Relaxed structures from a DFT study of P substituting for Cu at the coincidence interface of Al-terminated θ-CuAl2(001) with TiN(001)

They can include metastable forms and reference structures, such as a clean host or a free molecule. Learned potentials proposed many of the starting structures, and made any amorphous part.

A periodic cell (Al64Cu31P), relaxed in r2SCAN:
96
Lattice="12.0028 0 0 0 12.0028 0 0 0 9.5995" pbc="T T T"
Al 1.992 1.004 0.019
Al 4.993 2.088 0.01
Al 6.934 4.008 0.01
Al 3.942 5.087 0.001
Al 9.958 5.087 0
Al 2.035 6.993 0.003
Al 1.004 10.039 0.014
Cu 5.897 0.035 1.199
P 9.271 0.082 1.191
Cu 2.972 3.045 1.204
Cu 8.987 3.06 1.222
Cu 5.987 6.035 1.204
Cu 11.995 6.038 1.203
Cu 2.974 9.034 1.207
Cu 8.987 9.01 1.186
Al 3.902 0.998 2.42
Al 1.011 2.027 2.404
Al 5.008 4.016 2.41
Al 11.042 4.043 2.405
Al 2.036 5.084 2.404
Al 8.03 5.107 2.423
Al 3.942 6.989 2.405
Al 9.958 6.989 2.409
Al 0.977 8.05 2.429
Al 6.934 8.07 2.395
Al 4.999 9.992 2.398
Al 2.003 11.075 2.398
Al 6.891 2.132 2.456
Al 11.115 9.971 2.479
Al 7.779 10.869 2.516
Al 10.402 1.393 2.631
Cu 0.068 0.013 3.601
Cu 5.973 0.059 3.61
Cu 2.985 3.051 3.612
Cu 8.983 3.072 3.634
Cu 5.985 6.048 3.609
Cu 11.999 6.024 3.615
Cu 3.007 9.029 3.609
Cu 9.002 9.029 3.595
Al 2.061 0.997 4.816
Al 8.062 0.989 4.814
Al 5.025 2.092 4.801
Al 0.963 3.997 4.809
Al 6.953 4.01 4.806
Al 3.948 5.086 4.807
Al 9.947 5.098 4.827
Al 2.049 6.986 4.812
Al 8.033 6.996 4.796
Al 5.028 8.071 4.805
Al 11.048 8.077 4.778
Al 0.977 9.99 4.792
Al 3.943 11.082 4.802
Al 9.97 11.11 4.778
Al 6.917 9.962 4.892
Al 11.104 2.131 5.02
Cu 0.035 0.036 6.009
Cu 5.981 0.038 5.999
Cu 3.003 3.05 6.009
Cu 8.997 3.058 6.023
Cu 0.004 6.041 6.003
Cu 5.99 6.036 6.003
Cu 3.002 9.03 6.002
Cu 8.992 9.026 5.98
Al 11.09 9.952 7.013
Al 6.92 2.117 7.098
Al 3.938 0.995 7.201
Al 9.963 0.966 7.233
Al 0.98 2.085 7.224
Al 5.027 4.005 7.206
Al 11.051 4.005 7.229
Al 2.054 5.098 7.202
Al 8.036 5.088 7.209
Al 3.949 6.994 7.204
Al 9.948 6.987 7.178
Al 0.959 8.08 7.2
Al 6.952 8.069 7.195
Al 5.023 9.988 7.2
Al 2.061 11.081 7.197
Al 8.054 11.094 7.185
Cu 5.964 0.017 8.389
Cu 0.062 0.053 8.417
Cu 3.006 3.046 8.401
Cu 9.002 3.055 8.406
Cu 5.987 6.033 8.396
Cu 11.999 6.051 8.391
Cu 2.984 9.026 8.397
Cu 8.984 9.014 8.372
Al 10.394 10.686 9.413
Al 7.745 1.237 9.477
Al 11.114 2.103 9.533
Al 6.893 9.952 9.549
Al 0.975 4.028 9.574
Al 8.03 6.972 9.584
Al 11.044 8.034 9.593
Al 5.013 8.063 9.598
Al 3.897 11.081 9.588

A periodic cell (Al48Cu23N32PTi32), relaxed in r2SCAN with the first 28 atoms held:
136
Lattice="6.0007 6.0007 0 -6.0007 6.0007 0 0 0 23.5933" pbc="T T T"
N 0.002 0.001 19.098
Ti 1.493 1.511 19.114
N -2.999 3.001 19.098
N 0.002 3.002 19.076
N 3.002 3.002 19.098
Ti -4.49 4.511 19.114
Ti -1.49 4.492 19.114
Ti 1.511 4.511 19.114
N -2.999 6.002 19.076
N 0.002 6.002 19.098
N 3.002 6.002 19.076
Ti -1.508 7.493 19.114
Ti 1.493 7.511 19.114
Ti 4.493 7.493 19.114
N 0.002 9.002 19.076
Ti -1.49 10.494 19.114
Cu 0.002 0.001 21.013
Cu -2.999 3.001 21.013
Cu 3.002 3.002 21.013
Cu 0.002 6.002 21.013
Al 0.997 2.007 22.212
Al -0.994 3.996 22.212
Al -3.994 5.007 22.212
Al 2.007 5.007 22.212
Al -2.004 6.997 22.212
Al 3.997 6.997 22.212
Al 0.997 8.007 22.212
Al -0.994 9.998 22.212
Al -0.949 2.033 1.024
Al 0.958 3.949 1.001
Al -2.041 5.036 1.016
Al 3.962 5.047 1.009
Al -3.951 6.951 1
Al 2.054 6.956 1.009
Al -0.945 8.036 1.006
Al 0.966 9.954 1.023
Cu -5.988 5.992 2.241
Cu 0.016 5.989 2.216
Cu -2.991 8.996 2.208
Cu -2.986 2.988 2.255
Al 0.98 2.02 3.4
Al -0.945 3.952 3.415
Al -3.938 5.033 3.421
Al 2.058 5.031 3.382
Al -2.029 6.942 3.368
Al 3.989 6.958 3.443
Al 0.985 8.022 3.417
Al -0.944 9.959 3.393
Cu 0.015 5.985 4.61
Cu -2.983 8.984 4.587
Cu -2.982 2.989 4.677
Cu -5.974 5.984 4.656
Al -0.886 8.086 5.695
Al 0.984 3.946 5.786
Al -2.026 5.02 5.811
Al 3.98 5.019 5.805
Al -3.94 6.938 5.791
Al 2.074 6.926 5.828
Al -0.933 2.023 5.87
Al 0.981 9.954 5.851
Cu 0.036 5.98 7.026
Cu -2.981 8.985 7.001
Cu -2.99 2.995 7.105
Cu -5.961 5.971 7.095
Al -2.036 6.942 7.839
Al 0.965 2.071 8.083
Al -0.897 3.916 8.124
Al 2.088 4.964 8.142
Al 3.948 6.894 8.184
Al 0.955 8.009 8.154
Al -1.008 9.956 8.154
Al -4.012 4.959 8.284
Cu 0.097 5.911 9.535
Cu 5.961 5.993 9.601
Cu 3.009 8.929 9.589
P -2.659 6.494 10.083
Al -0.891 8.2 10.211
Al 4.231 4.654 10.746
Al 1.183 10.169 10.717
Al -1.483 1.512 10.831
Al 1.331 1.719 10.751
Al -1.407 4.384 10.754
Al 1.521 4.401 10.801
Al 1.646 7.32 10.794
N 1.493 10.495 12.641
N -1.513 4.517 12.691
N -4.498 7.493 12.712
Ti -3.035 3.034 12.83
N 1.481 4.512 12.793
N 4.495 4.512 12.761
Ti -2.952 6.067 12.837
N -1.507 7.493 12.796
N 1.498 7.491 12.754
N 4.491 7.505 12.773
Ti -0.087 8.945 12.842
Ti 0.022 11.967 12.808
Ti 0.02 3.021 12.873
Ti -0.041 6.042 12.861
Ti 2.984 5.966 12.878
Ti -2.959 8.974 12.852
Ti 1.488 10.496 14.831
Ti 1.471 1.505 14.866
N -0.006 2.999 14.91
N 2.995 3.005 14.899
Ti -1.502 4.477 14.855
Ti 1.497 4.505 14.896
Ti 4.494 4.529 14.881
N -3.008 5.999 14.868
N -0.004 6.003 14.9
N 2.998 6.005 14.916
N 5.999 6.001 14.883
Ti -1.5 7.507 14.917
Ti 1.523 7.499 14.875
Ti 4.496 7.502 14.861
N 0 9.004 14.901
N 2.995 9.004 14.891
N -1.502 1.501 17.036
N 1.498 1.503 17.035
Ti -3.01 3.014 17.003
Ti -0.001 3.002 17
N -4.499 4.505 17.024
N -1.501 4.502 17.032
N 1.501 4.505 17.043
Ti -5.987 5.994 17.007
Ti -3.002 6.001 16.99
Ti -0.012 6.008 17.009
Ti 3 6.003 17.006
N 1.496 7.507 17.039
Ti -2.995 8.991 17.009
Ti 0.004 9.006 17.005
N -1.498 10.501 17.041
N -1.503 7.501 17.052
Cu -2.995 2.999 23.433
Cu 0.005 5.998 23.414
Cu -2.995 9.004 23.414
Cu 0.001 11.999 23.425

A periodic cell (Al48Cu24N32Ti32), relaxed in r2SCAN with the first 28 atoms held:
136
Lattice="6.0007 6.0007 0 -6.0007 6.0007 0 0 0 23.5933" pbc="T T T"
N 0.002 0.001 19.098
Ti 1.493 1.511 19.114
N -2.999 3.001 19.098
N 0.002 3.002 19.076
N 3.002 3.002 19.098
Ti -4.49 4.511 19.114
Ti -1.49 4.492 19.114
Ti 1.511 4.511 19.114
N -2.999 6.002 19.076
N 0.002 6.002 19.098
N 3.002 6.002 19.076
Ti -1.508 7.493 19.114
Ti 1.493 7.511 19.114
Ti 4.493 7.493 19.114
N 0.002 9.002 19.076
Ti -1.49 10.494 19.114
Cu 0.002 0.001 21.013
Cu -2.999 3.001 21.013
Cu 3.002 3.002 21.013
Cu 0.002 6.002 21.013
Al 0.997 2.007 22.212
Al -0.994 3.996 22.212
Al -3.994 5.007 22.212
Al 2.007 5.007 22.212
Al -2.004 6.997 22.212
Al 3.997 6.997 22.212
Al 0.997 8.007 22.212
Al -0.994 9.998 22.212
Al -0.958 2.042 1.01
Al 0.95 3.956 1
Al -2.046 5.044 1.013
Al 3.953 5.047 1.001
Al -3.959 6.961 1.006
Al 2.042 6.963 1.009
Al -0.956 8.042 1.004
Al 0.952 9.957 1.012
Cu -3.003 3.002 2.226
Cu 2.996 3.003 2.211
Cu -0.002 5.998 2.211
Cu 5.996 6.001 2.212
Al 0.953 2.035 3.393
Al -0.965 3.964 3.413
Al -3.971 5.036 3.412
Al 2.03 5.037 3.392
Al -2.043 6.963 3.388
Al 3.958 6.965 3.405
Al 0.958 8.033 3.403
Al -0.972 9.974 3.393
Cu 2.988 3.003 4.599
Cu -0.005 6.002 4.608
Cu 5.988 6.005 4.613
Cu 2.992 8.995 4.631
Al -0.96 2.047 5.823
Al 0.95 3.969 5.803
Al -2.057 5.049 5.802
Al 3.95 5.031 5.812
Al 2.035 6.948 5.829
Al -3.978 6.97 5.802
Al -0.959 8.058 5.774
Al 0.915 9.941 5.785
Cu 2.981 3.012 7.022
Cu -0.005 6.007 7.033
Cu 5.971 6.005 7.038
Cu 2.986 8.987 7.044
Al -4.014 5.021 8.028
Al -2.053 7.005 8.015
Al 0.946 2.078 8.115
Al -0.959 3.972 8.114
Al 2.038 5.012 8.152
Al 3.925 6.924 8.151
Al 0.912 8.053 8.156
Al -1.003 9.944 8.166
Cu -3.002 3.002 9.561
Cu -0.02 5.997 9.587
Cu 5.979 6.018 9.575
Cu -2.949 5.95 9.97
Al -1.458 7.743 10.724
Al -1.485 1.522 10.799
Al 1.491 1.654 10.775
Al -1.347 4.334 10.829
Al 1.53 4.417 10.77
Al 4.361 4.509 10.754
Al 1.506 7.483 10.79
Al 1.335 10.356 10.776
N -1.5 7.495 12.735
N 1.5 10.498 12.733
Ti 3.005 3.013 12.845
N -1.507 4.496 12.759
N 1.487 4.512 12.781
N 4.502 4.514 12.77
Ti -2.999 6.022 12.788
Ti -0.001 6.01 12.844
Ti 2.994 5.978 12.843
Ti 5.99 5.992 12.841
N -4.506 7.487 12.752
N 1.496 7.503 12.754
N 4.492 7.5 12.762
Ti 0.027 2.993 12.864
Ti -0.034 9.002 12.854
Ti 2.989 8.994 12.876
N 0 0 14.894
Ti 1.499 1.498 14.877
N -0.004 2.999 14.907
N 2.998 2.999 14.903
Ti -4.499 4.505 14.863
Ti -1.502 4.499 14.872
Ti 1.497 4.504 14.892
Ti 4.493 4.506 14.888
N -3.002 5.997 14.873
N -0.004 6.001 14.894
N 2.997 6.003 14.898
Ti -1.508 7.497 14.874
Ti 1.499 7.497 14.877
Ti 4.496 7.499 14.877
N -0.001 9.002 14.899
N 2.998 9.002 14.906
N 1.499 1.502 17.039
Ti -3.003 3.004 17.003
Ti 0.002 3 17.006
N -4.499 4.504 17.037
N -1.499 4.501 17.038
N 1.502 4.503 17.043
Ti -5.997 5.998 17.009
Ti -3 6.002 17
Ti -0.004 6.004 17.008
Ti 3.002 5.998 17.01
N -1.503 7.499 17.038
N 1.497 7.503 17.039
N 4.499 7.499 17.04
Ti -2.997 8.997 17.011
Ti -0.001 9.002 17.005
N -1.499 10.5 17.042
Cu 0 0.002 23.414
Cu -3.002 3.003 23.421
Cu 3.001 3.003 23.415
Cu -0.001 6.002 23.413

A periodic cell (Al48Cu23N32PTi32), relaxed in r2SCAN with the first 28 atoms held:
136
Lattice="6.0007 6.0007 0 -6.0007 6.0007 0 0 0 23.5933" pbc="T T T"
N 0.002 0.001 19.098
Ti 1.493 1.511 19.114
N -2.999 3.001 19.098
N 0.002 3.002 19.076
N 3.002 3.002 19.098
Ti -4.49 4.511 19.114
Ti -1.49 4.492 19.114
Ti 1.511 4.511 19.114
N -2.999 6.002 19.076
N 0.002 6.002 19.098
N 3.002 6.002 19.076
Ti -1.508 7.493 19.114
Ti 1.493 7.511 19.114
Ti 4.493 7.493 19.114
N 0.002 9.002 19.076
Ti -1.49 10.494 19.114
Cu 0.002 0.001 21.013
Cu -2.999 3.001 21.013
Cu 3.002 3.002 21.013
Cu 0.002 6.002 21.013
Al 0.997 2.007 22.212
Al -0.994 3.996 22.212
Al -3.994 5.007 22.212
Al 2.007 5.007 22.212
Al -2.004 6.997 22.212
Al 3.997 6.997 22.212
Al 0.997 8.007 22.212
Al -0.994 9.998 22.212
Al -0.956 2.044 1.009
Al 0.954 3.954 1.001
Al -2.043 5.041 1.005
Al 3.951 5.049 1.001
Al -3.948 6.959 0.999
Al 2.045 6.966 1.007
Al -0.951 8.05 1.001
Al 0.96 9.959 1.01
Cu 0.002 0.001 2.202
Cu -2.998 3.003 2.225
Cu 3.003 3.003 2.21
Cu 0.002 6.002 2.202
Al 0.968 2.042 3.391
Al -0.959 3.965 3.402
Al -3.958 5.043 3.401
Al 2.046 5.038 3.391
Al -2.04 6.971 3.39
Al 3.963 6.965 3.402
Al 0.961 8.041 3.401
Al -0.965 9.966 3.395
Cu 0.002 0.004 4.591
Cu -3 3.005 4.638
Cu 3.002 3.003 4.616
Cu 0.003 6.004 4.588
Al -0.954 2.053 5.803
Al 0.974 3.956 5.811
Al -2.043 5.046 5.802
Al 3.951 5.029 5.811
Al -3.949 6.977 5.811
Al 2.048 6.96 5.803
Al -0.969 8.053 5.81
Al 0.955 9.958 5.802
Cu 0 0.003 6.998
Cu 0.001 6.005 6.996
Cu -2.999 3.003 7.061
Cu 3.002 3.003 7.106
Al 0.854 2.041 8.078
Al 2.036 5.147 8.085
Al -2.036 6.858 8.079
Al -0.85 9.967 8.081
Al -0.932 3.962 8.169
Al -3.954 5.07 8.171
Al 3.951 6.935 8.165
Al 0.936 8.044 8.169
Cu 0 0.005 9.535
Cu -0.002 5.999 9.537
Cu 2.996 9.001 9.573
P -2.993 9.007 9.735
Al 1.446 1.458 10.792
Al -1.451 1.558 10.775
Al 1.422 4.524 10.79
Al -1.581 4.573 10.773
Al 4.536 4.569 10.792
Al 1.558 7.438 10.775
Al -1.446 7.454 10.793
Al 1.423 10.426 10.772
N 1.498 1.5 12.741
N -1.506 4.501 12.74
N 1.497 4.5 12.739
N 4.494 4.499 12.74
N -1.505 7.503 12.74
N 1.496 7.498 12.742
N 4.497 7.502 12.74
N 1.495 10.501 12.738
Ti -0.001 3.004 12.841
Ti -3.01 6.004 12.841
Ti 2.999 5.996 12.842
Ti -0.009 8.998 12.841
Ti 3 2.999 12.887
Ti -0.006 5.999 12.876
Ti 5.998 6 12.876
Ti 2.997 9.002 12.857
Ti -1.505 1.505 14.872
Ti 1.494 1.497 14.875
N -0.002 2.999 14.898
N 2.998 3 14.905
Ti -1.505 4.499 14.873
Ti 1.494 4.503 14.873
Ti 4.501 4.505 14.873
N -3.002 6 14.898
N -0.002 6.001 14.909
N 2.998 6.001 14.898
N 5.999 6.001 14.908
Ti -1.499 7.498 14.872
Ti 1.5 7.501 14.874
N -0.002 9.001 14.899
N 2.998 9.001 14.896
Ti 1.499 10.497 14.873
Ti 0 0 17.006
N 1.499 1.503 17.038
Ti -3.001 3.001 17.003
Ti 0.002 2.999 17.008
Ti 3 3.001 17.005
N -4.499 4.503 17.037
N -1.499 4.5 17.038
N 1.501 4.503 17.038
Ti -3 6.002 17.009
Ti -0.001 6 17.006
Ti 3.002 5.999 17.007
N -1.502 7.499 17.038
N 1.498 7.504 17.039
N 4.498 7.5 17.038
Ti -0.001 9.003 17.008
N -1.498 10.501 17.039
Cu 0 0.002 23.411
Cu -3 3.003 23.418
Cu 3.001 3.002 23.414
Cu 0 6.002 23.409

A periodic cell (Al48Cu23N32PTi32), relaxed in r2SCAN with the first 28 atoms held:
136
Lattice="6.0007 6.0007 0 -6.0007 6.0007 0 0 0 23.5933" pbc="T T T"
N 0.002 0.001 19.098
Ti 1.493 1.511 19.114
N -2.999 3.001 19.098
N 0.002 3.002 19.076
N 3.002 3.002 19.098
Ti -4.49 4.511 19.114
Ti -1.49 4.492 19.114
Ti 1.511 4.511 19.114
N -2.999 6.002 19.076
N 0.002 6.002 19.098
N 3.002 6.002 19.076
Ti -1.508 7.493 19.114
Ti 1.493 7.511 19.114
Ti 4.493 7.493 19.114
N 0.002 9.002 19.076
Ti -1.49 10.494 19.114
Cu 0.002 0.001 21.013
Cu -2.999 3.001 21.013
Cu 3.002 3.002 21.013
Cu 0.002 6.002 21.013
Al 0.997 2.007 22.212
Al -0.994 3.996 22.212
Al -3.994 5.007 22.212
Al 2.007 5.007 22.212
Al -2.004 6.997 22.212
Al 3.997 6.997 22.212
Al 0.997 8.007 22.212
Al -0.994 9.998 22.212
Al -0.961 2.039 1.017
Al 0.944 3.95 1.003
Al -2.05 5.035 1.021
Al 3.947 5.043 0.998
Al -3.962 6.952 0.997
Al 2.035 6.96 1.025
Al -0.952 8.038 1.01
Al 0.952 9.949 1.013
Cu -0.007 5.989 2.24
Cu -3.004 8.995 2.206
Cu -0.01 11.986 2.213
Cu 2.993 8.99 2.257
Al 0.943 2.028 3.37
Al -0.969 3.943 3.425
Al -3.978 5.013 3.417
Al 2.02 5.021 3.401
Al -2.044 6.948 3.385
Al 3.952 6.947 3.408
Al 0.958 8.01 3.444
Al -0.965 9.947 3.381
Cu 2.982 2.985 4.585
Cu 5.985 5.989 4.609
Cu -0.022 5.977 4.654
Cu 2.989 8.982 4.68
Al -3.915 6.889 5.697
Al -0.976 2.03 5.811
Al 0.931 3.943 5.788
Al 3.948 5.015 5.781
Al -0.983 8.023 5.806
Al 0.922 9.93 5.828
Al -2.048 5.018 5.856
Al 2.017 6.941 5.871
Cu -3.017 8.983 6.999
Cu -0.02 11.97 7.025
Cu -0.03 5.964 7.095
Cu 2.992 8.993 7.106
Al 0.939 2.039 7.839
Al 2.077 5.042 8.071
Al 3.915 6.904 8.124
Al -1.039 9.919 8.135
Al -3.99 5.047 8.153
Al -2.053 7.005 8.15
Al 0.887 8.055 8.185
Al -1.045 4.017 8.283
Cu -0.091 11.906 9.532
Cu -0.014 6.041 9.601
Cu 2.925 8.988 9.589
P 0.498 2.663 10.084
Al -3.802 6.892 10.21
Al 1.716 4.674 10.75
Al -1.837 4.815 10.719
Al -1.353 7.767 10.747
Al 4.398 4.479 10.794
Al 4.383 7.411 10.754
Al 1.501 7.488 10.833
Al 1.318 10.355 10.791
N -1.509 4.508 12.643
N -1.487 1.514 12.691
N 1.486 4.496 12.713
N 1.489 1.506 12.795
Ti 0.07 2.947 12.836
Ti -2.975 3.031 12.828
N 4.507 4.519 12.791
Ti -0.032 5.981 12.81
Ti -3.066 6.087 12.84
N -1.492 7.503 12.762
N 1.498 7.509 12.773
N 1.489 10.502 12.751
Ti 0.032 0.032 12.861
Ti 3.023 5.971 12.871
Ti -3.026 8.965 12.852
Ti -0.043 9.027 12.876
Ti -1.508 4.513 14.834
N 0 0.005 14.9
N -3 3.005 14.89
N -0.004 3.007 14.868
N 3.003 3.006 14.899
Ti 1.495 4.529 14.867
Ti 4.502 4.502 14.894
N -2.999 6.001 14.9
N -0.001 6.003 14.883
N 2.998 6.008 14.908
Ti -4.494 7.501 14.917
Ti -1.477 7.497 14.881
Ti 1.497 7.506 14.86
Ti 4.474 7.51 14.855
N 0.002 9.002 14.915
Ti 1.505 10.482 14.872
Ti 0.003 0.011 17.009
N -1.5 1.503 17.032
Ti -2.989 3.007 17.003
Ti 0.003 3.002 16.991
Ti 2.995 3.001 17.01
N -4.496 4.506 17.038
N -1.497 4.501 17.023
N 1.501 4.504 17.034
N 4.503 4.502 17.044
Ti -3 6.001 17.005
Ti -0.003 5.992 17.006
Ti 3.006 6 17
N -1.502 7.5 17.04
N 1.5 7.504 17.036
Ti -0.001 9.007 17.008
N 1.499 1.504 17.051
Cu -0.003 6 23.426
Cu 5.998 5.997 23.414
Cu -3.001 8.999 23.413
Cu 2.996 8.999 23.433

A periodic cell (Al48Cu24N32Ti32), relaxed in r2SCAN with the first 28 atoms held:
136
Lattice="6.0007 6.0007 0 -6.0007 6.0007 0 0 0 23.5933" pbc="T T T"
N 0.002 0.001 19.098
Ti 1.493 1.511 19.114
N -2.999 3.001 19.098
N 0.002 3.002 19.076
N 3.002 3.002 19.098
Ti -4.49 4.511 19.114
Ti -1.49 4.492 19.114
Ti 1.511 4.511 19.114
N -2.999 6.002 19.076
N 0.002 6.002 19.098
N 3.002 6.002 19.076
Ti -1.508 7.493 19.114
Ti 1.493 7.511 19.114
Ti 4.493 7.493 19.114
N 0.002 9.002 19.076
Ti -1.49 10.494 19.114
Cu 0.002 0.001 21.013
Cu -2.999 3.001 21.013
Cu 3.002 3.002 21.013
Cu 0.002 6.002 21.013
Al 0.997 2.007 22.212
Al -0.994 3.996 22.212
Al -3.994 5.007 22.212
Al 2.007 5.007 22.212
Al -2.004 6.997 22.212
Al 3.997 6.997 22.212
Al 0.997 8.007 22.212
Al -0.994 9.998 22.212
Al -0.954 2.048 1.014
Al 0.954 3.961 1.007
Al -2.044 5.048 1.009
Al 3.955 5.051 0.999
Al -3.954 6.964 1.003
Al 2.043 6.968 1.008
Al -0.952 8.047 1.003
Al 0.956 9.962 1.011
Cu -0.001 0.005 2.21
Cu -3 3.007 2.225
Cu 3.002 3.009 2.211
Cu 0 6.007 2.214
Al 0.962 2.042 3.39
Al -0.962 3.977 3.412
Al -3.967 5.041 3.403
Al 2.037 5.048 3.394
Al -2.032 6.977 3.391
Al 3.961 6.969 3.408
Al 0.962 8.044 3.404
Al -0.963 9.979 3.393
Cu 0 0.006 4.608
Cu -3.006 3.008 4.63
Cu 3.002 3.014 4.601
Cu 0.002 6.018 4.613
Al -0.944 2.06 5.802
Al 0.966 3.983 5.806
Al 3.967 5.046 5.805
Al -2.063 5.082 5.785
Al -3.944 6.964 5.773
Al 2.046 6.966 5.822
Al -0.966 8.055 5.818
Al 0.944 9.968 5.829
Cu 0.006 0.005 7.032
Cu -3.011 3.019 7.043
Cu 3.011 3.023 7.028
Cu 0.003 6.033 7.038
Al 1.007 2.046 8.02
Al -0.974 4.018 8.031
Al 2.081 5.067 8.115
Al 3.975 6.966 8.111
Al -3.948 5.088 8.159
Al -2.064 7.001 8.165
Al 0.934 8.07 8.154
Al -0.983 9.961 8.151
Cu -2.994 2.993 9.562
Cu 0.012 6.022 9.577
Cu 5.99 6.008 9.586
Cu -0.069 2.926 9.97
Al -4.272 7.443 10.727
Al 1.634 4.493 10.774
Al 4.403 4.46 10.765
Al -1.652 4.662 10.775
Al 4.32 7.326 10.831
Al 1.51 7.491 10.802
Al -1.506 7.628 10.758
Al 1.465 10.469 10.788
N 1.486 1.493 12.737
N -1.509 4.494 12.733
Ti 0.012 2.988 12.791
N 1.478 4.498 12.75
N 4.504 4.506 12.78
Ti -0.014 6.007 12.84
N -1.493 7.494 12.771
N 1.492 7.501 12.765
N 4.488 7.5 12.76
Ti -2.99 8.993 12.844
Ti -0.029 9.007 12.843
N 1.497 10.5 12.753
Ti 0 11.991 12.845
Ti -3.009 6.027 12.853
Ti 2.989 5.965 12.864
Ti 2.987 9.007 12.876
Ti 1.492 1.504 14.876
N -0.008 2.997 14.874
N 2.995 2.999 14.903
Ti -1.499 4.497 14.864
Ti 1.489 4.496 14.877
Ti 4.497 4.498 14.893
N -3.004 5.998 14.899
N -0.004 5.997 14.894
N 2.995 6 14.907
N 5.998 6.001 14.895
Ti -1.499 7.5 14.887
Ti 1.492 7.498 14.878
Ti 4.496 7.502 14.871
N -0.001 9 14.898
N 2.997 9 14.905
Ti 1.495 10.499 14.875
Ti 0 0.003 17.008
N 1.497 1.503 17.038
Ti -2.999 3.001 17.003
Ti 0.002 3 17
Ti 2.998 2.997 17.011
N -4.5 4.503 17.04
N -1.499 4.499 17.036
N 1.5 4.501 17.038
Ti -3.001 6.001 17.004
Ti -0.003 5.998 17.009
Ti 3.001 5.997 17.006
N -1.503 7.499 17.042
N 1.497 7.502 17.04
N 4.499 7.499 17.039
Ti -0.001 9.001 17.01
N -1.5 10.5 17.043
Cu 0.002 0.004 23.414
Cu -3 3.005 23.42
Cu 3.001 3.005 23.415
Cu 0.001 6.003 23.415

A slab (Al48Cu23N32PTi32), relaxed in r2SCAN with the first 28 atoms held:
136
Lattice="6.0007 6.0007 0 -6.0007 6.0007 0 0 0 34.26" pbc="T T F"
N 0.001 3.001 12.831
N -2.999 6.002 12.831
N 3.002 6.001 12.831
N 0.001 9.002 12.831
N 0.001 0.001 12.852
Ti 1.492 1.51 12.868
N -2.999 3.001 12.852
N 3.002 3.001 12.852
Ti -4.491 4.51 12.868
Ti -1.49 4.492 12.868
Ti 1.51 4.51 12.868
N 0.001 6.001 12.852
Ti -1.508 7.493 12.868
Ti 1.492 7.511 12.868
Ti 4.493 7.492 12.868
Ti -1.49 10.493 12.868
Cu 0.001 0.001 14.768
Cu -2.999 3.001 14.768
Cu 3.002 3.001 14.768
Cu 0.001 6.001 14.768
Al 0.996 2.006 15.966
Al -0.994 3.996 15.966
Al -3.994 5.006 15.966
Al 2.007 5.006 15.966
Al -2.004 6.997 15.966
Al 3.997 6.996 15.966
Al 0.996 8.007 15.966
Al -0.994 9.997 15.966
N -1.499 1.502 6.493
N 1.501 1.502 6.495
N -4.5 4.502 6.493
N -1.499 4.502 6.494
N 1.501 4.502 6.493
N 4.502 4.502 6.494
N -1.499 7.502 6.493
N 1.501 7.502 6.494
Ti 0.001 0.001 6.656
Ti -2.999 3.002 6.656
Ti 0.002 3.001 6.655
Ti 3.002 3.001 6.657
Ti -2.999 6.002 6.655
Ti 0.001 6.002 6.656
Ti 3.002 6.002 6.655
Ti 0.001 9.002 6.655
N 0.001 0.001 8.644
N -2.999 3.001 8.644
N 0.001 3.001 8.631
N 3.002 3.001 8.643
N -2.999 6.001 8.631
N 0.001 6.002 8.643
N 3.002 6.002 8.631
N 0.001 9.002 8.631
Ti -1.5 1.501 8.662
Ti 1.501 1.502 8.663
Ti -4.498 4.502 8.662
Ti -1.499 4.5 8.662
Ti 1.501 4.503 8.663
Ti 4.502 4.502 8.663
Ti -1.499 7.501 8.663
Ti 1.502 7.503 8.662
Ti 0.001 3.001 10.745
Ti -2.999 6.002 10.745
Ti 3.002 6.001 10.745
Ti 0.001 9.002 10.745
Ti 0.002 0.001 10.753
N -1.5 1.499 10.803
N 1.5 1.502 10.803
Ti -2.999 3.001 10.753
Ti 3.002 3.001 10.751
N -4.498 4.503 10.803
N -1.497 4.5 10.802
N 1.503 4.503 10.803
Ti 0.001 6.002 10.753
N -1.501 7.5 10.803
N 1.5 7.503 10.802
N -1.497 10.5 10.803
Cu 0.002 0.001 17.174
Cu -2.999 3.001 17.177
Cu 3.002 3.001 17.175
Cu 0.002 6.002 17.173
Al -0.949 2.046 18.354
Al 0.955 3.957 18.357
Al -2.041 5.045 18.352
Al 3.955 5.047 18.358
Al -3.952 6.956 18.358
Al 2.043 6.957 18.352
Al -0.952 8.046 18.357
Al 0.952 9.957 18.354
Cu 0.001 0.001 19.568
Cu -2.999 3.001 19.563
Cu 3.002 3.001 19.572
Cu 0.001 6.002 19.571
Al -0.95 3.963 20.748
Al -3.963 5.049 20.745
Al 3.964 6.955 20.745
Al 0.952 8.041 20.748
Al 0.973 2.031 20.758
Al 2.035 5.032 20.752
Al -2.033 6.972 20.752
Al -0.971 9.972 20.758
Cu -3 3.002 21.932
Cu 0.001 0.001 21.96
Cu 3.001 3.001 21.974
Cu 0.001 6.002 21.959
Al -0.946 2.053 23.143
Al -2.048 5.053 23.143
Al 2.049 6.951 23.143
Al 0.947 9.952 23.143
Al 0.971 3.966 23.173
Al 3.96 5.033 23.168
Al -3.959 6.971 23.169
Al -0.969 8.038 23.173
Cu -3 3.002 24.297
Cu 0 0.002 24.368
Cu 3.001 3.002 24.431
Cu 0.001 6.002 24.369
Al 0.94 2.069 25.5
Al -0.992 3.989 25.515
Al -3.98 5.012 25.51
Al 2.067 5.061 25.5
Al -2.065 6.944 25.5
Al 3.981 6.994 25.511
Al 0.993 8.016 25.515
Al -0.939 9.936 25.499
Cu -3 3.003 26.788
Cu 0 0.002 26.857
Cu 0.001 6.002 26.865
Al -0.913 2.116 27.768
Al 1.014 3.888 27.802
Al 3.892 4.987 27.803
Al -2.119 5.093 27.767
Al 2.12 6.913 27.767
Al -3.892 7.02 27.805
Al -1.012 8.116 27.803
Al 0.914 9.89 27.768
P 3.002 3.003 28.939
